Relaxed surfaces of KCu3S2 (C2/m)

Miller indices refer to the conventional cell with roughly a = 14.4 Å, b = 3.8 Å, c = 8.1 Å, beta = 112.5°. A slab's termination, or an adsorbate's site, needn't be the most stable one. Unless it was free, the lattice is the bulk crystal's, which may come from another functional.

A (20-1) slab (12 Cu, 4 K and 8 S atoms), relaxed in r2SCAN+rVV10 with the first 10 atoms held:
24
Lattice="3.8446 0 0 1.9223 8.5241 0 0 0 27.6794" pbc="T T F"
S 1.922 1.366 11.883
K 1.922 7.382 12.092
Cu 3.845 2.531 12.463
S 3.845 4.861 12.592
Cu 1.922 3.903 13.538
Cu 1.922 1.206 14.141
S 3.845 0.249 15.088
Cu 3.845 2.578 15.217
K 3.845 6.252 15.587
S 1.922 3.744 15.796
Cu 3.845 4.171 8.343
S 1.922 3.216 8.477
Cu 1.922 5.658 8.895
S 3.845 6.869 8.988
K 3.845 0.827 9.076
Cu 3.845 5.266 10.513
Cu 1.922 3.415 10.74
Cu 1.922 1.695 16.939
Cu 1.922 8.368 17.167
K 3.845 4.283 18.603
S 1.922 6.765 18.691
Cu 3.845 7.975 18.784
S 1.922 1.894 19.202
Cu 3.845 0.939 19.336

A (20-1) slab (12 Cu, 4 K and 8 S atoms), relaxed in r2SCAN+rVV10 with the first 10 atoms held:
24
Lattice="3.8446 0 0 1.9223 8.5241 0 0 0 27.7325" pbc="T T F"
S 1.922 3.664 11.934
Cu 1.922 5.993 12.063
K 3.845 1.142 12.433
S 3.845 7.158 12.642
Cu 3.845 5.068 13.591
Cu 1.922 3.456 14.141
S 1.922 1.366 15.091
K 1.922 7.382 15.299
Cu 3.845 2.531 15.67
S 3.845 4.861 15.799
K 1.922 3.024 8.574
Cu 3.845 8.306 8.622
S 3.845 5.393 8.82
S 3.845 0.612 8.937
Cu 1.922 6.704 8.891
Cu 3.845 6.823 10.524
Cu 3.845 4.443 11.005
Cu 1.922 4.081 16.727
Cu 1.922 1.701 17.209
Cu 3.845 1.82 18.841
S 1.922 7.912 18.795
S 1.922 3.131 18.912
Cu 1.922 0.218 19.111
K 3.845 5.5 19.158

A (310) slab (24 Cu, 8 K and 16 S atoms), relaxed in r2SCAN+rVV10 with the first 18 atoms held:
48
Lattice="8.1592 0 0 2.8211 8.799 0 0 0 26.7729" pbc="T T F"
S 6.349 1.485 11.739
S 3.609 4.468 11.696
K 2.419 7.449 11.654
S 1.81 1.035 12.13
K 8.561 3.87 12.215
S 7.372 6.851 12.173
Cu 4.689 0.323 12.747
Cu 5.168 3.157 12.833
Cu 5.781 5.684 13.185
Cu 5.199 8.154 13.587
Cu 2.991 1.882 13.94
Cu 3.47 4.716 14.025
K 7.757 1.17 14.558
S 6.349 4.005 14.643
S 3.609 6.988 14.6
S 1.81 3.554 15.034
S 4.551 0.572 15.077
K 8.561 6.39 15.119
Cu 5.264 2.968 8.247
K 2.262 5.096 8.366
S 8.783 7.947 8.431
Cu 6.499 8.423 8.476
S 3.395 1.976 8.577
S 7.192 3.911 8.636
Cu 6.077 5.72 8.578
K 8.507 1.129 8.84
S 4.646 7.276 9.078
Cu 5.283 0.846 9.885
Cu 7.764 6.976 10.059
Cu 5.948 3.349 10.488
Cu 5.105 5.77 10.783
Cu 3.395 2.216 10.9
Cu 5.762 8.263 10.985
Cu 5.218 5.575 15.788
Cu 4.764 2.823 15.873
Cu 5.875 8.069 15.99
Cu 2.211 1.691 16.285
Cu 3.216 6.862 16.714
Cu 2.876 4.193 16.888
S 6.334 6.563 17.695
K 7.811 3.911 17.933
S 0.967 1.129 18.137
S 4.765 3.063 18.196
Cu 4.903 8.118 18.195
Cu 4.481 5.416 18.297
S 2.198 5.892 18.342
K 8.718 8.743 18.407
Cu 2.895 2.072 18.526

A (001) slab (12 Cu, 4 K and 8 S atoms), relaxed in r2SCAN+rVV10:
24
Lattice="3.8446 0 0 -1.9223 7.2197 0 0 0 29.9239" pbc="T T F"
K 0 4.996 8.09
S 1.922 2.801 9.14
S 1.922 6.633 9.838
Cu 1.922 0.757 10.117
Cu 0 2.755 10.473
Cu 1.922 4.55 10.687
Cu 0 5.879 11.776
Cu 0 0.457 11.901
Cu 1.922 2.49 12.233
S 0 3.802 12.584
S 1.922 0.455 13.206
K 1.922 5.411 14.611
K 0 1.809 15.313
S 0 6.765 16.718
S 1.922 3.418 17.34
Cu 0 4.73 17.691
Cu 1.922 6.763 18.023
Cu 1.922 1.341 18.148
Cu 0 2.669 19.237
Cu 1.922 4.464 19.451
Cu 0 6.463 19.807
S 0 0.586 20.086
S 0 4.419 20.784
K 1.922 2.223 21.834

A (111) slab (24 Cu, 8 K and 16 S atoms), relaxed in r2SCAN+rVV10:
48
Lattice="7.4712 0 0 -2.0917 8.7737 0 0 0 28.4465" pbc="T T F"
Cu 1.769 6.496 8.209
K 6.719 1.996 8.632
S 1.17 4.466 8.625
S 2.452 8.427 8.859
Cu -0.571 5.766 9.226
Cu 4.323 7.453 9.337
S 5.004 4.354 9.722
K 2.773 1.987 9.923
Cu 3.034 5.279 9.878
S -1.096 7.869 9.98
Cu 1.208 7.202 10.438
Cu 0.861 4.625 11.031
Cu 5.422 6.043 11.218
S 0.107 2.521 11.749
Cu 5.577 3.591 11.868
K 5.699 0.007 12.096
Cu 3.418 5.099 12.435
S 1.538 6.324 12.461
S 3.818 2.574 13.015
Cu 1.748 3.346 13.056
K -0.403 8.771 13.056
Cu -0.243 5.156 13.395
S 5.238 6.239 13.437
Cu -0.492 2.681 14.029
Cu 4.882 4.173 14.418
S 6.623 0.614 15.009
Cu 4.634 1.697 15.051
Cu 2.643 3.507 15.391
S 0.572 4.279 15.431
K 2.701 6.856 15.391
S 2.852 0.529 15.986
Cu 0.973 1.754 16.012
K -1.309 6.846 16.351
Cu 6.284 3.262 16.579
S 4.283 4.332 16.698
Cu 6.44 0.81 17.228
Cu 3.529 2.228 17.415
Cu 1.091 8.425 18.008
K 1.618 4.867 18.523
S 3.395 7.758 18.466
Cu 1.356 1.574 18.569
S 6.857 2.499 18.724
Cu 5.447 8.174 19.11
Cu 4.961 1.087 19.22
S -0.153 7.2 19.588
S 3.22 2.387 19.822
K 5.143 4.857 19.815
Cu 2.622 0.357 20.238
